Relaxed surfaces of Cs2Ga2B2O7 (P321)

Miller indices refer to the conventional cell with roughly a = 8.8 Å, c = 9.4 Å. A slab's termination, or an adsorbate's site, needn't be the most stable one. Unless it was free, the lattice is the bulk crystal's, which may come from another functional.

A (12-31) slab (24 B, 24 Cs, 24 Ga and 84 O atoms), relaxed in r2SCAN with the first 63 atoms held:
156
Lattice="13.0413 0 0 1.6071 17.8975 0 0 0 28.8977" pbc="T T F"
O 6.243 17.171 12.241
B 6.021 9.313 12.302
Cs 10.531 2.842 12.359
O 5.18 8.228 12.361
O 9.682 13.675 12.476
Ga 0.939 9.905 12.575
Cs 10.004 10.036 12.636
O 1.466 15.878 12.579
B 5.353 16.249 12.745
O 1.566 11.622 12.808
Cs 9.208 16.96 12.788
O 0.417 1.861 12.891
Cs 6.717 5.801 13.105
Ga 13.169 16.974 13.09
O 6.644 2.02 13.178
O 2.39 4.107 13.243
B 3.081 5.295 13.215
O 6.896 9.572 13.33
O 3.011 13.45 13.32
O 11.873 7.445 13.678
B 2.434 12.252 13.668
Ga 10.269 6.539 13.789
Cs 5.967 12.528 13.799
O 5.469 15.814 14.043
O 11.837 16.043 13.965
B 0.155 1.298 14.117
O 12.169 0.389 14.237
O 13.25 9.33 14.166
O 8.93 7.635 14.3
Ga 9.457 13.607 14.303
O 3.61 5.796 14.383
Cs 3.787 1.534 14.577
B 12.538 8.233 14.589
O 8.616 3.732 14.674
Ga 7.064 2.758 14.808
Ga 7.585 8.736 14.814
O 9.083 11.868 14.782
O 8.128 14.695 14.811
O 2.751 11.675 14.876
O 10.495 5.152 14.985
B 11.881 15.191 15.046
Cs 3.349 8.72 15.103
O 11.039 14.106 15.105
O 0.893 1.656 15.22
O 5.719 3.859 15.322
Ga 6.798 15.783 15.319
Cs 2.822 15.914 15.38
B 9.605 4.23 15.489
Cs 13.46 4.941 15.531
O 6.277 7.739 15.635
O 7.425 17.5 15.552
Ga 4.38 4.955 15.834
Cs 12.576 11.679 15.849
O 12.503 7.899 15.922
O 8.249 9.985 15.986
B 8.94 11.173 15.959
O 7.263 1.43 16.064
O 12.755 15.451 16.074
B 6.686 0.232 16.412
O 4.691 13.323 16.422
Cs 10.219 0.508 16.543
Ga 3.087 12.417 16.533
O 3.048 4.024 16.709
O 2.257 13.425 8.171
O 13.288 4.303 8.534
O 12.313 14.019 8.897
Cs 3.082 4.261 8.984
O 3.773 15.203 8.968
O 9.404 2.981 9.085
B 2.859 14.317 9.092
O 10.303 0.098 9.244
Ga 10.744 1.824 9.199
O 11.566 10.145 9.191
Ga 13.825 13.116 9.158
Ga 10.107 9.182 9.512
O 8.503 9.937 9.45
O 12.361 2.322 9.639
B 13.15 3.522 9.57
O 13.543 11.402 9.689
Ga 10.913 14.603 9.737
O 8.708 5.84 9.965
Cs 3.477 11.231 10.043
Cs 2.547 17.57 10.013
Ga 8.487 4.076 10.098
B 12.588 10.505 10.07
O 9.493 13.593 10.094
O 10.187 7.661 10.449
O 2.142 14.041 10.407
B 11.818 17.32 10.448
O 11.032 16.186 10.509
Ga 7.521 10.88 10.566
O 0.82 3.785 10.758
B 9.591 6.471 10.834
O 5.916 1.713 10.931
Cs 13.071 6.654 10.872
O 2.965 1.827 11.247
O 6.003 10.119 11.163
O 12.614 9.936 11.314
O 7.511 3.409 11.424
O 8.007 12.334 11.45
B 9.07 13.23 11.353
Ga 4.423 0.866 11.481
O 12.393 17.812 11.58
O 2.216 8.884 11.723
B 6.69 2.369 11.864
O 4.326 15.822 11.94
O 9.926 5.886 12.017
O 3.168 6.017 12.011
Ga 1.663 2.883 12.091
Ga 2.812 14.784 12.06
Ga 3.485 7.767 12.181
Cs 12.63 13.566 12.432
O 9.854 3.764 16.755
O 1.69 13.542 16.76
O 5 6.238 16.942
B 5.889 7.32 16.949
O 6.034 15.238 16.869
Ga 0.61 1.5 17.077
O 9.303 11.8 17.137
B 5.252 14.178 17.403
O 1.777 17.669 17.386
O 3.069 10.868 17.523
O 2.62 8.533 17.612
Ga 12.623 8.694 17.65
Ga 13.441 14.541 17.574
O 8.594 17.632 17.617
O 2.256 1.985 17.69
O 11.073 9.714 17.66
B 2.174 9.793 17.692
O 12.195 2.398 17.774
B 3.091 3.121 17.797
Cs 9.133 7.454 17.804
O 13.849 10.043 17.834
Ga 11.358 3.981 17.897
O 12.876 5.195 18.073
O 6.304 7.9 18.055
Cs 9.132 14.825 18.108
O 12.066 13.451 18.18
Ga 10.561 11.249 18.337
Cs 5.884 10.748 18.443
Cs 6.681 3.147 18.463
B 1.848 16.967 18.615
B 12 6.048 18.713
O 5.076 14.046 18.704
O 14.108 15.81 18.674
O 3.848 3.283 18.878
O 12.194 7.381 18.865
Cs 5.534 17.269 18.877
O 10.822 5.353 19.072
Cs 3.167 6.324 19.196
B 12.047 13.036 19.545
O 2.632 17.354 19.624
O 10.925 12.167 19.794
Cs 1.224 2.136 20.44
O 12.916 13.403 20.442
Cs 2.621 14.248 20.527

A (11-22) slab (24 B, 24 Cs, 24 Ga and 84 O atoms), relaxed in r2SCAN with the first 70 atoms held:
156
Lattice="13.0413 0 0 0 15.1407 0 0 0 31.2281" pbc="T T F"
O 1.182 5.047 12.792
O 7.843 7.57 12.919
O 1.463 10.094 13.046
O 4.08 4.513 13.18
O 10.562 13.101 13.152
O 10.754 8.086 13.328
O 4.211 14.625 13.308
O 10.894 3.057 13.446
O 4.406 9.61 13.481
Ga 2.527 5.047 14.007
Ga 9.173 7.57 14.12
Ga 2.802 10.094 14.255
O 2.727 6.746 14.678
O 9.184 10.947 14.677
Cs 12.649 0 14.817
O 2.854 1.685 14.81
O 9.397 5.886 14.831
Ga 9.954 12.617 14.826
O 9.541 0.824 14.944
Ga 3.584 0 14.962
Cs 5.994 2.792 14.966
O 3.028 11.764 15.006
Cs 5.994 12.349 14.966
Ga 10.23 2.523 15.074
Cs 12.292 5.355 15.213
Cs 12.292 9.786 15.213
Cs 5.682 7.57 15.311
O 8.623 13.804 15.299
O 2.107 3.882 15.364
O 8.799 8.74 15.493
O 2.255 13.972 15.473
B 8.666 0.003 15.614
B 2.142 2.532 15.625
O 8.922 3.689 15.63
B 8.659 5.038 15.622
B 2.149 7.568 15.617
O 2.467 8.907 15.628
B 8.656 10.1 15.625
B 2.139 12.611 15.628
O 11.293 12.617 16.035
O 4.914 0 16.162
O 11.575 2.523 16.289
O 7.632 5.531 16.395
O 1.15 12.084 16.424
O 7.825 0.516 16.572
O 1.281 7.055 16.551
O 1.476 2.04 16.725
O 7.965 10.627 16.69
Ga 12.639 12.617 17.25
Ga 6.243 0 17.363
Ga 12.914 2.523 17.499
O 6.255 3.376 17.921
O 12.838 14.316 17.922
Ga 7.025 5.047 18.069
Cs 9.719 7.57 18.061
O 12.965 9.255 18.054
O 6.467 13.456 18.074
O 0.099 4.194 18.25
Cs 3.064 4.779 18.21
Ga 0.654 7.57 18.205
O 6.612 8.395 18.188
Cs 3.064 10.362 18.21
Ga 7.3 10.094 18.318
Cs 9.362 2.216 18.456
O 5.693 6.234 18.542
Cs 9.362 12.925 18.456
Cs 2.753 0 18.555
O 12.219 11.452 18.608
O 5.869 1.169 18.737
O 12.367 6.401 18.717
Cs 4.918 14.77 7.803
O 1.808 11.014 7.991
O 8.63 2.079 8.061
O 1.711 3.623 8.226
Cs 11.65 3.054 8.346
Cs 4.662 9.988 8.392
Cs 5.177 5.27 8.735
Cs 11.13 12.451 8.696
O 7.61 14.265 8.681
O 0.904 13.936 8.832
O 2.359 0.711 8.968
B 7.915 2.847 8.981
O 7.68 4.131 9.001
B 1.571 10.1 9.047
Ga 8.655 0.539 9.057
Ga 2.938 2.458 9.098
O 2.046 8.898 9.138
Ga 1.863 12.447 9.107
B 1.152 0.106 9.225
O 4.749 2.321 9.169
O 6.339 12.373 9.343
B 7.585 13.05 9.428
B 1.557 4.256 9.471
O 10.331 0.211 9.593
O 3.503 12.736 9.729
O 0.536 5.086 9.812
O 0.175 0.793 9.879
O 7.492 1.939 10.09
O 0.907 10.869 10.127
O 8.625 12.601 10.107
O 2.549 3.836 10.357
Ga 5.079 12.653 10.641
Ga 11.727 0.124 10.741
Ga 5.74 2.348 10.724
O 5.503 14.284 11.331
O 12.022 3.38 11.395
O 12.083 13.558 11.354
O 5.762 4.041 11.505
Cs 2.381 7.44 11.468
O 5.703 9.226 11.507
Ga 12.904 5.021 11.555
Cs 8.95 4.723 11.744
O 12.429 8.53 11.658
Ga 0.184 10.177 11.763
Cs 9.065 10.343 11.778
O 5.179 6.275 11.963
O 11.64 6.298 11.993
O 4.809 11.398 11.956
O 11.512 1.174 12.204
O 5.194 1.334 12.152
B 4.979 4.883 12.238
Ga 6.247 7.661 12.197
Cs 1.801 1.975 12.27
B 11.482 2.537 12.343
B 11.616 7.637 12.323
B 4.946 10.105 12.318
O 11.93 11.374 12.277
B 11.522 12.687 12.271
Cs 8.441 14.939 12.343
B 4.951 15.125 12.268
Cs 1.952 13.04 12.435
O 4.212 12.776 18.001
B 5.501 12.488 18.234
O 5.882 11.194 18.559
B 12.122 0.084 18.693
O 12.689 1.341 18.844
B 5.549 2.505 18.771
B 5.745 7.574 18.84
B 12.241 5.031 18.876
B 12.219 10.108 18.865
O 8.386 4.936 19.286
O 10.943 14.978 19.253
O 4.544 2.922 19.536
O 1.917 7.59 19.533
O 8.635 10.209 19.584
O 11.177 4.615 19.652
O 4.82 8.146 19.687
O 11.5 9.54 19.916
Ga 9.693 5.437 20.386
Ga 3.413 7.359 20.516
O 9.186 7.429 20.556
Ga 9.809 9.374 20.62
B 9.765 7.337 21.819
Cs 12.933 7.358 21.912
O 10.091 6.041 22.141
O 10.123 8.567 22.314
